Relaxed surfaces of YSbPd (F-43m)

Miller indices refer to the conventional cell with roughly a = 6.6 Å. A slab's termination, or an adsorbate's site, needn't be the most stable one. Unless it was free, the lattice is the bulk crystal's, which may come from another functional.

A (100) slab (10 Pd, 10 Sb and 10 Y atoms), relaxed in r2SCAN+rVV10:
30
Lattice="6.5485 0 0 0 6.5485 0 0 0 31.6712" pbc="T T F"
Pd 1.637 4.911 8.072
Sb 3.314 0.04 9.239
Sb 6.509 3.234 9.239
Y 6.466 0.082 9.326
Y 3.356 3.192 9.326
Pd 1.637 1.637 10.958
Pd 4.911 4.911 10.958
Sb 6.545 0.004 12.565
Y 0.005 3.279 12.555
Sb 3.278 3.271 12.565
Y 3.269 6.543 12.555
Pd 4.911 1.637 14.193
Pd 1.637 4.911 14.199
Y -0.001 0 15.836
Sb 3.275 0 15.836
Y 3.275 3.274 15.836
Sb 6.548 3.274 15.836
Pd 1.637 1.637 17.473
Pd 4.911 4.911 17.479
Y 3.269 0.005 19.116
Y 0.005 3.269 19.116
Sb 3.278 3.278 19.107
Sb 6.545 6.545 19.107
Pd 4.911 1.637 20.713
Pd 1.637 4.911 20.713
Y 3.356 3.356 22.346
Y 6.466 6.467 22.346
Sb 6.509 3.314 22.432
Sb 3.314 6.508 22.432
Pd 1.637 1.637 23.599

A (100) slab (5 Pd, 5 Sb and 5 Y atoms), relaxed in r2SCAN+rVV10 with the first 6 atoms held:
15
Lattice="4.6305 0 0 0 4.6305 0 0 0 30.0341" pbc="T T F"
Y 0 0 12.561
Sb 2.315 2.315 12.561
Pd 0 2.315 14.198
Sb 0 0 15.836
Y 2.315 2.315 15.836
Pd 2.315 0 17.473
Pd 0 2.315 7.922
Sb 0 0 9.205
Y 2.315 2.315 9.344
Pd 2.315 0 10.955
Y 0 0 19.115
Sb 2.315 2.315 19.102
Pd 0 2.315 20.706
Y 2.315 2.315 22.344
Sb 0 0 22.422

A (110) slab (7 Pd, 7 Sb and 7 Y atoms), relaxed in r2SCAN+rVV10:
21
Lattice="4.6305 0 0 0 6.5485 0 0 0 29.1914" pbc="T T F"
Sb 0 3.294 7.555
Y 0 6.538 7.707
Pd 2.315 1.636 7.811
Y 2.315 3.27 9.938
Pd 0 4.955 9.993
Sb 2.315 6.518 9.956
Y 0 0.008 12.29
Pd 2.315 1.625 12.278
Sb 0 3.272 12.28
Y 2.315 3.261 14.596
Pd 0 4.912 14.596
Sb 2.315 6.536 14.596
Y 0 0.008 16.901
Pd 2.315 1.625 16.913
Sb 0 3.272 16.912
Pd 0 4.955 19.198
Sb 2.315 6.518 19.235
Y 2.315 3.27 19.253
Pd 2.315 1.636 21.38
Y 0 6.538 21.485
Sb 0 3.294 21.637

A (310) slab (10 Pd, 10 Sb and 10 Y atoms), relaxed in r2SCAN+rVV10:
30
Lattice="6.5485 0 0 0 10.3541 0 0 0 24.6186" pbc="T T F"
Sb 6.445 7.229 7.619
Y 3.135 7.442 7.78
Pd 4.978 1.889 7.96
Sb 3.26 10.335 8.646
Y 0.095 10.198 8.682
Pd 1.631 5.28 8.821
Sb 0.078 3.118 9.629
Y 3.295 3.078 9.744
Pd 4.872 8.297 9.813
Y 0.004 6.221 10.738
Pd 1.641 1.019 10.763
Sb 3.301 6.206 10.752
Pd 4.916 4.146 11.786
Sb 0.011 9.317 11.809
Y 3.268 9.326 11.843
Sb 3.285 2.073 12.81
Y 6.542 2.064 12.776
Pd 1.641 7.244 12.832
Pd 4.916 0.016 13.856
Sb 0.027 5.184 13.866
Y 3.278 5.169 13.88
Pd 1.598 3.093 14.806
Y 0.021 8.312 14.874
Sb 3.352 8.271 14.99
Pd 4.905 6.11 15.798
Y 3.37 1.192 15.937
Sb 6.534 1.054 15.973
Pd 1.704 9.5 16.658
Y 6.409 3.948 16.839
Sb 3.171 4.16 17

A (210) slab (20 Pd, 20 Sb and 20 Y atoms), relaxed in r2SCAN+rVV10:
60
Lattice="6.5485 0 0 0 14.6428 0 0 0 29.9428" pbc="T T F"
Pd 4.863 1.969 7.925
Sb 3.182 14.526 8.243
Sb 6.448 7.349 8.354
Y 0.025 0.014 8.471
Y 3.136 7.543 8.556
Pd 4.926 12.476 9.25
Pd 1.625 5.233 9.261
Sb 0.036 2.987 9.747
Y 0.085 10.14 9.813
Sb 3.313 10.283 9.838
Y 3.255 2.886 9.876
Pd 1.615 0.725 10.619
Pd 4.888 8.077 10.678
Y 0.006 5.88 11.296
Sb 3.307 5.862 11.298
Sb 0.046 13.134 11.291
Y 3.299 13.185 11.283
Pd 4.912 3.668 12.029
Pd 1.632 10.987 12.058
Sb 3.289 1.462 12.772
Y 6.544 1.48 12.75
Sb 0.015 8.796 12.798
Y 3.271 8.807 12.815
Pd 1.656 6.591 13.507
Pd 4.936 13.907 13.492
Sb 0.018 4.399 14.227
Y 3.292 4.392 14.233
Y 0.018 11.713 14.253
Sb 3.295 11.723 14.252
Pd 1.649 2.191 14.946
Pd 4.923 9.523 14.997
Y 3.293 0.001 15.69
Y 0.018 7.322 15.71
Sb 3.293 7.315 15.716
Sb 0.021 14.634 15.691
Pd 4.93 5.123 16.436
Pd 1.662 12.45 16.451
Sb 3.29 2.918 17.145
Y 6.545 2.907 17.128
Y 3.27 10.235 17.193
Sb 0.014 10.252 17.171
Pd 4.906 0.727 17.884
Pd 1.637 8.046 17.913
Y 3.281 5.835 18.647
Sb 0.033 5.853 18.645
Y 0.024 13.172 18.66
Sb 3.32 13.223 18.652
Pd 1.614 3.638 19.264
Pd 4.89 10.99 19.324
Sb 0.039 1.432 20.105
Y 3.36 1.574 20.13
Y 6.529 8.829 20.067
Sb 3.31 8.727 20.196
Pd 4.9 6.482 20.682
Pd 1.651 13.881 20.693
Y 6.41 4.171 21.387
Y 3.3 11.7 21.472
Sb 3.173 4.366 21.588
Sb 6.456 11.831 21.699
Pd 1.589 9.745 22.018
